Relaxed structures from a DFT study of Pt on Mo's site at the 1/2⟨111⟩ screw dislocation in Mo (Im-3m)

They can include metastable forms and reference structures, such as a clean host or a free molecule. Learned potentials proposed many of the starting structures, and made any amorphous part.

The defect in the dipole's cell (Mo692Pt), relaxed in PBEsol with the first 510 atoms held:
693
Lattice="26.8772 -24.396 1.3538 26.8772 24.396 -1.3538 0 0 8.1315" pbc="T T T"
Mo 27.551 21.079 -1.038
Mo 37.763 12.198 -0.619
Mo 14.741 12.197 -0.55
Mo 18.612 9.994 -0.378
Mo 33.944 9.976 -0.445
Mo 18.611 14.401 -0.379
Mo 33.944 14.419 -0.445
Mo 18.619 5.584 -0.28
Mo 22.465 7.778 -0.258
Mo 30.125 7.75 -0.296
Mo 26.304 9.98 -0.275
Mo 22.466 12.197 -0.3
Mo 30.128 12.197 -0.337
Mo 26.304 14.414 -0.275
Mo 22.464 16.616 -0.258
Mo 30.125 16.645 -0.294
Mo 30.104 3.303 -0.164
Mo 26.291 5.543 -0.197
Mo 26.291 18.851 -0.195
Mo 30.104 21.093 -0.162
Mo 18.591 1.157 -0.052
Mo 9.552 3.385 -0.087
Mo 22.445 3.35 -0.132
Mo 44.13 5.527 -0.096
Mo 26.25 1.105 -0.048
Mo 26.25 23.29 -0.046
Mo 40.315 3.336 0.076
Mo 9.573 7.785 0.066
Mo 33.864 -3.379 0.217
Mo 18.54 -3.298 0.217
Mo 37.721 -1.165 0.218
Mo 14.756 -1.093 0.219
Mo 40.31 7.77 0.152
Mo 46.767 -3.369 0.291
Mo 13.46 5.582 0.335
Mo 13.452 9.99 0.295
Mo 36.489 9.981 0.348
Mo 36.489 14.414 0.348
Mo 42.921 -1.168 0.367
Mo 4.481 -1.073 0.375
Mo 50.574 -1.123 0.409
Mo 36.49 5.544 0.408
Mo 14.707 -5.544 0.492
Mo 46.715 1.072 0.525
Mo 8.275 1.167 0.533
Mo 17.328 7.789 0.514
Mo 32.672 7.75 0.537
Mo 17.321 12.197 0.467
Mo 32.672 12.197 0.495
Mo 32.671 16.646 0.538
Mo 37.745 -9.991 0.606
Mo 37.737 -5.582 0.565
Mo 21.183 9.991 0.593
Mo 28.854 9.975 0.601
Mo 25.027 12.197 0.622
Mo 21.183 14.403 0.593
Mo 28.854 14.42 0.602
Mo 10.887 -7.77 0.749
Mo 36.44 1.092 0.681
Mo 13.476 1.164 0.683
Mo 32.656 3.297 0.683
Mo 17.332 3.379 0.684
Mo 28.844 5.531 0.683
Mo 21.181 5.573 0.682
Mo 25.023 7.767 0.661
Mo 25.022 16.627 0.661
Mo 21.18 18.821 0.681
Mo 28.843 18.864 0.685
Mo 41.624 -7.786 0.834
Mo 10.882 -3.336 0.824
Mo 28.804 1.088 0.845
Mo 24.998 3.333 0.777
Mo 42.866 3.307 0.773
Mo 8.274 5.585 0.841
Mo 24.997 21.062 0.779
Mo 24.946 -1.106 0.948
Mo 21.143 1.14 0.86
Mo 42.856 7.758 0.922
Mo 7.066 -5.528 0.996
Mo 41.644 -3.385 0.987
Mo 32.605 -1.158 0.952
Mo 17.288 -1.068 1.019
Mo 45.495 -5.585 1.072
Mo 39.037 1.108 1.125
Mo 12.16 3.405 1.129
Mo 39.036 5.555 1.128
Mo 12.16 7.783 1.13
Mo 39.037 9.986 1.128
Mo 49.321 -3.351 1.222
Mo 7.031 -1.067 1.238
Mo 17.254 -5.528 1.26
Mo 36.428 -3.385 1.264
Mo 45.468 -1.158 1.301
Mo 35.217 7.758 1.334
Mo 16.033 9.992 1.327
Mo 35.216 12.198 1.302
Mo 16.033 14.403 1.326
Mo 35.217 16.638 1.335
Mo 36.449 -7.785 1.418
Mo 13.438 -3.337 1.432
Mo 3.176 1.141 1.397
Mo 49.269 1.088 1.41
Mo 16.046 5.584 1.418
Mo 31.4 9.973 1.448
Mo 31.4 14.422 1.449
Mo 13.434 -12.198 1.52
Mo 13.433 -7.771 1.506
Mo 35.207 3.307 1.482
Mo 31.394 5.524 1.536
Mo 19.9 7.787 1.502
Mo 23.747 9.985 1.53
Mo 19.897 12.197 1.456
Mo 27.58 12.197 1.513
Mo 23.747 14.409 1.53
Mo 19.899 16.607 1.502
Mo 31.394 18.871 1.538
Mo 40.328 -9.991 1.648
Mo 41.633 1.091 1.572
Mo 10.846 1.166 1.581
Mo 45.417 3.297 1.571
Mo 6.988 3.379 1.576
Mo 19.891 3.368 1.649
Mo 23.737 5.558 1.61
Mo 27.576 7.757 1.552
Mo 27.576 16.637 1.553
Mo 23.736 18.836 1.611
Mo 40.336 -5.583 1.687
Mo 31.358 1.073 1.729
Mo 16.045 1.166 1.726
Mo 27.551 3.316 1.671
Mo 27.551 21.079 1.672
Mo 27.5 -23.273 1.845
Mo 9.613 -5.544 1.763
Mo 27.5 -1.123 1.845
Mo 23.697 1.122 1.766
Mo 41.583 5.543 1.848
Mo 44.204 -7.79 1.866
Mo 35.151 -1.167 1.885
Mo 19.838 -1.074 1.882
Mo 10.861 5.582 1.923
Mo 41.585 9.981 1.909
Mo 44.208 -3.379 2.035
Mo 5.78 -3.297 2.04
Mo 40.35 -1.167 2.029
Mo 9.564 -1.092 2.039
Mo 15.989 -3.308 2.129
Mo 37.763 7.77 2.105
Mo 37.763 12.198 2.091
Mo 35.15 -5.585 2.193
Mo 1.927 -1.089 2.201
Mo 48.02 -1.142 2.214
Mo 37.759 3.336 2.178
Mo 14.747 7.785 2.193
Mo 14.741 12.197 2.161
Mo 15.98 -7.759 2.277
Mo 51.823 1.105 2.303
Mo 5.729 1.157 2.31
Mo 14.768 3.384 2.347
Mo 18.612 9.994 2.332
Mo 33.944 9.976 2.265
Mo 18.611 14.401 2.332
Mo 33.944 14.419 2.266
Mo 44.165 1.067 2.373
Mo 33.943 5.527 2.351
Mo 18.619 5.584 2.431
Mo 30.125 7.75 2.415
Mo 26.304 9.98 2.436
Mo 22.466 12.197 2.411
Mo 30.128 12.197 2.373
Mo 26.304 14.414 2.436
Mo 30.125 16.645 2.417
Mo 39.037 -12.198 2.483
Mo 12.16 -9.986 2.483
Mo 39.036 -7.784 2.481
Mo 12.16 -5.555 2.483
Mo 39.037 -3.406 2.482
Mo 12.159 -1.109 2.486
Mo 30.104 3.303 2.546
Mo 26.291 5.543 2.514
Mo 22.465 7.778 2.452
Mo 22.464 16.616 2.452
Mo 26.291 18.851 2.515
Mo 30.104 21.093 2.549
Mo 33.908 1.067 2.592
Mo 9.552 3.385 2.624
Mo 22.445 3.35 2.579
Mo 44.13 5.527 2.615
Mo 26.25 1.105 2.663
Mo 18.591 1.157 2.659
Mo 26.25 23.29 2.665
Mo 42.922 -5.586 2.769
Mo 8.331 -3.307 2.838
Mo 22.392 -1.089 2.766
Mo 30.053 -1.141 2.751
Mo 40.315 3.336 2.786
Mo 9.573 7.785 2.777
Mo 33.864 -3.379 2.928
Mo 18.54 -3.298 2.928
Mo 37.721 -1.165 2.929
Mo 14.756 -1.093 2.93
Mo 40.31 7.77 2.862
Mo 46.767 -3.369 3.001
Mo 13.46 5.582 3.046
Mo 13.452 9.99 3.005
Mo 42.921 -1.168 3.078
Mo 4.481 -1.073 3.086
Mo 50.574 -1.123 3.12
Mo 36.49 5.544 3.118
Mo 36.489 9.981 3.058
Mo 36.489 14.414 3.059
Mo 14.707 -5.544 3.203
Mo 46.715 1.072 3.236
Mo 8.275 1.167 3.243
Mo 17.328 7.789 3.224
Mo 32.672 7.75 3.247
Mo 17.321 12.197 3.178
Mo 32.672 12.197 3.205
Mo 32.671 16.646 3.249
Mo 37.745 -14.406 3.317
Mo 14.708 -9.982 3.263
Mo 37.745 -9.991 3.316
Mo 37.737 -5.582 3.276
Mo 21.183 9.991 3.303
Mo 28.854 9.975 3.312
Mo 25.027 12.197 3.332
Mo 21.183 14.403 3.303
Mo 28.854 14.42 3.313
Mo 36.441 1.092 3.392
Mo 13.476 1.164 3.394
Mo 32.656 3.297 3.394
Mo 17.332 3.379 3.394
Mo 28.844 5.531 3.393
Mo 21.181 5.573 3.393
Mo 25.023 7.767 3.371
Mo 25.022 16.627 3.372
Mo 21.18 18.821 3.392
Mo 28.844 18.864 3.396
Mo 10.887 -7.77 3.459
Mo 41.624 -7.786 3.545
Mo 10.882 -3.336 3.535
Mo 24.998 3.333 3.488
Mo 42.866 3.307 3.483
Mo 24.997 21.062 3.489
Mo 21.143 1.14 3.571
Mo 28.804 1.088 3.556
Mo 8.274 5.585 3.552
Mo 42.856 7.758 3.633
Mo 7.066 -5.528 3.707
Mo 41.644 -3.385 3.697
Mo 32.605 -1.158 3.663
Mo 17.288 -1.068 3.73
Mo 24.946 -1.106 3.658
Mo 45.495 -5.585 3.782
Mo 39.037 1.108 3.835
Mo 12.16 3.405 3.839
Mo 39.036 5.555 3.839
Mo 12.16 7.783 3.84
Mo 39.037 9.986 3.839
Mo 49.321 -3.351 3.932
Mo 7.031 -1.067 3.949
Mo 17.254 -5.528 3.97
Mo 36.429 -3.385 3.975
Mo 45.468 -1.158 4.011
Mo 35.217 7.758 4.045
Mo 16.033 9.992 4.037
Mo 35.216 12.198 4.013
Mo 16.033 14.403 4.036
Mo 35.217 16.638 4.045
Mo 36.449 -7.785 4.129
Mo 13.438 -3.337 4.143
Mo 3.176 1.141 4.108
Mo 49.269 1.088 4.12
Mo 16.046 5.584 4.129
Mo 13.434 -12.198 4.23
Mo 13.433 -7.771 4.217
Mo 35.207 3.307 4.193
Mo 31.394 5.524 4.246
Mo 19.9 7.787 4.213
Mo 23.747 9.985 4.24
Mo 31.4 9.973 4.158
Mo 19.897 12.197 4.166
Mo 27.58 12.197 4.223
Mo 23.747 14.409 4.24
Mo 31.4 14.422 4.159
Mo 19.899 16.607 4.212
Mo 31.394 18.871 4.248
Mo 41.633 1.091 4.283
Mo 10.846 1.166 4.292
Mo 45.417 3.297 4.281
Mo 6.988 3.379 4.286
Mo 23.737 5.558 4.321
Mo 27.576 7.757 4.262
Mo 27.576 16.637 4.264
Mo 23.736 18.836 4.321
Mo 40.328 -9.991 4.359
Mo 40.336 -5.583 4.398
Mo 31.358 1.073 4.439
Mo 16.045 1.166 4.437
Mo 27.551 3.316 4.381
Mo 19.891 3.368 4.359
Mo 27.551 21.079 4.383
Mo 9.613 -5.544 4.473
Mo 23.697 1.122 4.476
Mo 27.5 -23.273 4.556
Mo 44.204 -7.79 4.576
Mo 35.151 -1.167 4.596
Mo 19.838 -1.074 4.593
Mo 27.5 -1.123 4.556
Mo 41.583 5.543 4.558
Mo 10.861 5.582 4.634
Mo 41.585 9.981 4.619
Mo 44.209 -3.379 4.746
Mo 40.351 -1.167 4.739
Mo 9.564 -1.092 4.749
Mo 5.78 -3.298 4.751
Mo 15.989 -3.308 4.839
Mo 37.763 7.77 4.815
Mo 37.763 12.198 4.802
Mo 35.15 -5.585 4.903
Mo 1.927 -1.089 4.911
Mo 48.02 -1.142 4.924
Mo 37.759 3.336 4.889
Mo 14.747 7.785 4.903
Mo 14.741 12.197 4.871
Mo 15.98 -7.759 4.987
Mo 51.823 1.105 5.013
Mo 5.729 1.157 5.021
Mo 18.612 9.994 5.043
Mo 33.944 9.976 4.976
Mo 18.611 14.401 5.042
Mo 33.944 14.419 4.976
Mo 44.165 1.067 5.083
Mo 14.768 3.384 5.058
Mo 33.943 5.527 5.062
Mo 18.619 5.584 5.141
Mo 30.125 7.75 5.125
Mo 26.304 9.98 5.146
Mo 22.466 12.197 5.121
Mo 30.128 12.197 5.084
Mo 26.304 14.414 5.146
Mo 30.125 16.645 5.127
Mo 39.037 -12.198 5.193
Mo 12.16 -9.986 5.193
Mo 39.036 -7.784 5.192
Mo 12.16 -5.555 5.193
Mo 39.037 -3.406 5.193
Mo 12.159 -1.109 5.196
Mo 26.291 5.543 5.224
Mo 22.465 7.778 5.163
Mo 22.464 16.616 5.163
Mo 26.291 18.851 5.226
Mo 33.908 1.067 5.302
Mo 30.104 3.303 5.257
Mo 9.552 3.385 5.334
Mo 22.445 3.35 5.289
Mo 44.13 5.527 5.325
Mo 30.104 21.093 5.259
Mo 26.25 1.105 5.373
Mo 18.591 1.157 5.369
Mo 26.25 23.29 5.375
Mo 42.922 -5.586 5.48
Mo 8.331 -3.307 5.549
Mo 22.392 -1.089 5.476
Mo 30.053 -1.141 5.462
Mo 40.315 3.336 5.497
Mo 9.573 7.785 5.487
Mo 33.864 -3.379 5.638
Mo 18.54 -3.298 5.638
Mo 37.721 -1.164 5.639
Mo 14.756 -1.093 5.64
Mo 40.31 7.77 5.573
Mo 46.767 -3.369 5.712
Mo 13.452 9.99 5.716
Mo 42.921 -1.168 5.788
Mo 4.481 -1.073 5.796
Mo 50.574 -1.123 5.83
Mo 36.49 5.544 5.829
Mo 13.46 5.582 5.756
Mo 36.489 9.981 5.769
Mo 36.489 14.414 5.769
Mo 14.707 -5.544 5.913
Mo 46.715 1.072 5.946
Mo 17.328 7.789 5.935
Mo 17.321 12.197 5.888
Mo 32.672 12.197 5.916
Mo 37.745 -14.406 6.027
Mo 14.708 -9.982 5.973
Mo 37.745 -9.991 6.027
Mo 37.737 -5.582 5.986
Mo 8.275 1.167 5.954
Mo 32.672 7.75 5.958
Mo 21.183 9.991 6.014
Mo 28.854 9.975 6.022
Mo 25.027 12.197 6.043
Mo 21.183 14.403 6.014
Mo 28.854 14.42 6.024
Mo 32.671 16.646 5.96
Mo 36.44 1.092 6.102
Mo 13.476 1.164 6.105
Mo 32.656 3.297 6.104
Mo 17.332 3.379 6.105
Mo 28.844 5.531 6.104
Mo 21.181 5.573 6.103
Mo 25.023 7.767 6.082
Mo 25.022 16.627 6.083
Mo 21.18 18.821 6.103
Mo 28.844 18.864 6.107
Mo 10.887 -7.77 6.17
Mo 10.882 -3.336 6.245
Mo 24.998 3.333 6.198
Mo 42.866 3.307 6.194
Mo 24.997 21.062 6.2
Mo 41.624 -7.786 6.255
Mo 21.143 1.14 6.281
Mo 28.804 1.088 6.266
Mo 8.274 5.585 6.262
Mo 42.856 7.758 6.343
Mo 7.066 -5.528 6.417
Mo 41.644 -3.385 6.408
Mo 32.605 -1.158 6.374
Mo 17.288 -1.068 6.44
Mo 24.946 -1.106 6.369
Mo 45.495 -5.585 6.493
Mo 39.037 1.108 6.546
Mo 39.036 5.555 6.55
Mo 39.037 9.986 6.549
Mo 49.321 -3.351 6.643
Mo 12.16 3.405 6.55
Mo 12.16 7.783 6.551
Mo 17.254 -5.528 6.681
Mo 36.428 -3.385 6.685
Mo 45.468 -1.158 6.722
Mo 7.031 -1.067 6.659
Mo 16.033 9.992 6.748
Mo 35.216 12.198 6.724
Mo 16.033 14.403 6.747
Mo 36.449 -7.785 6.839
Mo 3.176 1.141 6.819
Mo 49.269 1.088 6.83
Mo 16.046 5.584 6.839
Mo 35.217 7.758 6.756
Mo 35.217 16.638 6.756
Mo 13.434 -12.198 6.941
Mo 13.433 -7.771 6.927
Mo 13.438 -3.337 6.854
Mo 35.207 3.307 6.903
Mo 19.9 7.787 6.924
Mo 31.4 9.973 6.869
Mo 19.897 12.197 6.877
Mo 27.58 12.197 6.934
Mo 31.4 14.422 6.87
Mo 19.899 16.607 6.923
Mo 41.633 1.091 6.994
Mo 10.846 1.166 7.003
Mo 45.417 3.297 6.992
Mo 6.988 3.379 6.997
Mo 31.394 5.524 6.957
Mo 23.737 5.558 7.032
Mo 27.576 7.757 6.973
Mo 23.747 9.985 6.951
Mo 23.747 14.409 6.951
Mo 27.576 16.637 6.974
Mo 23.736 18.836 7.032
Mo 31.394 18.871 6.959
Mo 40.328 -9.991 7.069
Mo 40.336 -5.583 7.108
Mo 31.358 1.073 7.149
Mo 16.045 1.166 7.148
Mo 27.551 3.316 7.092
Mo 19.891 3.368 7.07
Mo 9.613 -5.544 7.184
Mo 23.697 1.122 7.187
Mo 27.5 -23.273 7.266
Mo 44.204 -7.79 7.287
Mo 35.152 -1.167 7.306
Mo 19.838 -1.074 7.304
Mo 27.5 -1.123 7.266
Mo 41.583 5.543 7.269
Mo 10.861 5.582 7.345
Mo 41.585 9.981 7.329
Mo 40.351 -1.167 7.449
Mo 44.209 -3.379 7.457
Mo 5.78 -3.297 7.462
Mo 15.989 -3.308 7.55
Mo 9.564 -1.092 7.46
Mo 37.763 7.77 7.526
Mo 35.15 -5.585 7.614
Mo 1.927 -1.089 7.622
Mo 48.02 -1.142 7.634
Mo 37.759 3.336 7.599
Mo 14.747 7.785 7.614
Mo 15.98 -7.759 7.698
Mo 51.823 1.105 7.724
Mo 5.729 1.157 7.732
Mo 44.165 1.067 7.793
Mo 14.768 3.384 7.769
Mo 33.943 5.527 7.772
Mo 39.037 -12.198 7.903
Mo 12.16 -9.986 7.904
Mo 39.036 -7.784 7.902
Mo 12.16 -5.555 7.904
Mo 39.037 -3.406 7.904
Mo 12.159 -1.109 7.907
Mo 33.908 1.067 8.012
Mo 42.922 -5.586 8.191
Mo 22.392 -1.089 8.187
Mo 30.053 -1.141 8.172
Mo 8.33 -3.307 8.26
Mo 37.745 -14.406 8.737
Mo 14.708 -9.982 8.684
Mo 4.43 3.368 0.609
Mo 46.68 5.525 0.72
Mo 28.752 -3.35 1.031
Mo 24.905 -18.851 1.095
Mo 24.905 -5.545 1.097
Mo 21.093 -3.305 1.065
Mo 32.579 -18.813 1.181
Mo 21.072 -16.646 1.194
Mo 28.741 -16.633 1.15
Mo 24.915 -14.378 1.2
Mo 21.053 -12.198 1.232
Mo 28.683 -12.198 1.229
Mo 24.915 -10.018 1.201
Mo 21.072 -7.751 1.196
Mo 28.74 -7.763 1.15
Mo 32.578 -5.583 1.18
Mo 17.252 -14.42 1.344
Mo 32.585 -14.401 1.279
Mo 17.252 -9.977 1.345
Mo 32.585 -9.995 1.278
Mo 36.455 -12.198 1.45
Mo 23.646 -21.079 1.938
Mo 23.646 -3.318 1.941
Mo 27.459 -18.835 1.999
Mo 27.459 -5.561 2
Mo 31.306 -3.368 1.962
Mo 23.621 -16.639 2.056
Mo 31.295 -16.606 2.109
Mo 27.475 -14.461 2.062
Mo 23.567 -12.198 2.084
Mo 27.475 -9.935 2.062
Mo 23.62 -7.758 2.058
Mo 31.295 -7.79 2.109
Mo 19.803 -5.526 2.076
Mo 19.799 -14.422 2.162
Mo 31.301 -12.198 2.155
Mo 19.799 -9.974 2.163
Mo 35.164 -14.404 2.286
Mo 15.981 -12.198 2.309
Mo 35.163 -9.993 2.285
Mo 47.969 3.302 2.418
Mo 26.199 -21.063 2.832
Mo 26.198 -3.334 2.833
Mo 22.352 -18.866 2.927
Mo 30.018 -18.824 2.928
Mo 26.174 -16.629 2.947
Mo 26.173 -7.767 2.948
Mo 30.017 -5.572 2.928
Mo 22.352 -5.53 2.929
Mo 22.342 -14.421 3.009
Mo 30.014 -14.405 3.019
Pt 26.192 -12.198 2.994
Mo 22.342 -9.975 3.01
Mo 30.014 -9.991 3.019
Mo 18.525 -16.647 3.072
Mo 33.869 -16.607 3.098
Mo 18.524 -12.198 3.115
Mo 33.878 -12.198 3.144
Mo 18.525 -7.751 3.074
Mo 33.868 -7.79 3.097
Mo 4.429 3.369 3.32
Mo 46.68 5.524 3.43
Mo 28.752 -21.045 3.742
Mo 28.751 -3.351 3.742
Mo 24.906 -18.85 3.805
Mo 24.906 -5.546 3.807
Mo 21.092 -3.304 3.775
Mo 32.578 -18.811 3.892
Mo 21.072 -16.644 3.904
Mo 28.732 -16.617 3.869
Mo 24.863 -14.46 3.898
Mo 21.07 -12.198 3.949
Mo 28.79 -12.198 3.93
Mo 24.863 -9.936 3.899
Mo 21.073 -7.753 3.906
Mo 28.732 -7.779 3.869
Mo 32.578 -5.585 3.89
Mo 32.584 -14.402 3.989
Mo 32.583 -9.994 3.989
Mo 17.254 -14.42 4.055
Mo 17.254 -9.977 4.055
Mo 36.456 -12.198 4.161
Mo 23.645 -21.081 4.649
Mo 27.461 -18.835 4.71
Mo 27.46 -5.561 4.711
Mo 31.305 -3.369 4.673
Mo 23.645 -3.316 4.651
Mo 23.612 -16.653 4.774
Mo 31.296 -16.608 4.819
Mo 27.426 -14.369 4.762
Mo 23.66 -12.198 4.782
Mo 27.425 -10.026 4.762
Mo 31.296 -7.788 4.819
Mo 23.612 -7.744 4.776
Mo 19.802 -5.524 4.786
Mo 19.797 -14.422 4.873
Mo 31.319 -12.198 4.874
Mo 19.798 -9.975 4.873
Mo 35.165 -14.403 4.996
Mo 15.982 -12.198 5.019
Mo 35.165 -9.993 4.995
Mo 47.97 3.304 5.129
Mo 26.199 -21.061 5.542
Mo 26.198 -3.335 5.544
Mo 22.353 -18.864 5.639
Mo 30.016 -18.822 5.638
Mo 30.016 -5.574 5.638
Mo 22.353 -5.533 5.641
Mo 26.175 -16.627 5.658
Mo 22.341 -14.419 5.72
Mo 30.013 -14.406 5.73
Mo 26.169 -12.198 5.745
Mo 22.342 -9.977 5.721
Mo 30.013 -9.991 5.73
Mo 26.175 -7.768 5.66
Mo 18.526 -16.647 5.783
Mo 33.869 -16.605 5.809
Mo 18.526 -12.198 5.825
Mo 18.526 -7.751 5.784
Mo 33.868 -7.791 5.807
Mo 33.873 -12.198 5.857
Mo 4.429 3.37 6.031
Mo 46.679 5.524 6.141
Mo 28.752 -21.046 6.452
Mo 24.905 -18.853 6.516
Mo 24.905 -5.543 6.518
Mo 21.093 -3.305 6.486
Mo 28.751 -3.35 6.452
Mo 32.579 -18.811 6.602
Mo 21.071 -16.646 6.616
Mo 28.723 -16.602 6.569
Mo 24.892 -14.416 6.597
Mo 21.086 -12.198 6.649
Mo 28.734 -12.198 6.625
Mo 24.892 -9.98 6.597
Mo 21.071 -7.75 6.617
Mo 28.723 -7.794 6.569
Mo 32.579 -5.585 6.6
Mo 32.586 -14.402 6.701
Mo 32.586 -9.995 6.701
Mo 17.253 -14.421 6.765
Mo 17.253 -9.976 6.765
Mo 36.454 -12.198 6.871
Mo 23.646 -21.08 7.36
Mo 27.461 -18.837 7.419
Mo 27.461 -5.559 7.42
Mo 31.305 -3.371 7.384
Mo 23.646 -3.317 7.362
Mo 23.629 -16.624 7.487
Mo 31.298 -16.609 7.529
Mo 27.45 -14.412 7.499
Mo 23.615 -12.198 7.518
Mo 27.45 -9.984 7.499
Mo 23.629 -7.773 7.489
Mo 31.297 -7.787 7.529
Mo 19.802 -5.525 7.497
Mo 19.796 -14.423 7.582
Mo 31.282 -12.198 7.586
Mo 19.796 -9.974 7.584
Mo 35.164 -14.404 7.707
Mo 15.983 -12.198 7.73
Mo 35.164 -9.992 7.706
Mo 47.97 3.303 7.84
Mo 26.2 -21.062 8.253
Mo 22.353 -18.865 8.347
Mo 30.016 -18.82 8.347
Mo 30.015 -5.576 8.346
Mo 22.353 -5.532 8.349
Mo 26.199 -3.334 8.254
Mo 26.173 -16.629 8.368
Mo 22.344 -14.422 8.429
Mo 30.014 -14.403 8.439
Mo 26.169 -12.198 8.368
Mo 22.344 -9.975 8.43
Mo 30.013 -9.994 8.439
Mo 26.172 -7.767 8.369
Mo 18.526 -16.646 8.493
Mo 33.868 -16.607 8.52
Mo 18.526 -12.198 8.534
Mo 18.526 -7.752 8.495
Mo 33.868 -7.79 8.518
Mo 33.876 -12.198 8.565
Mo 28.753 -21.046 9.163
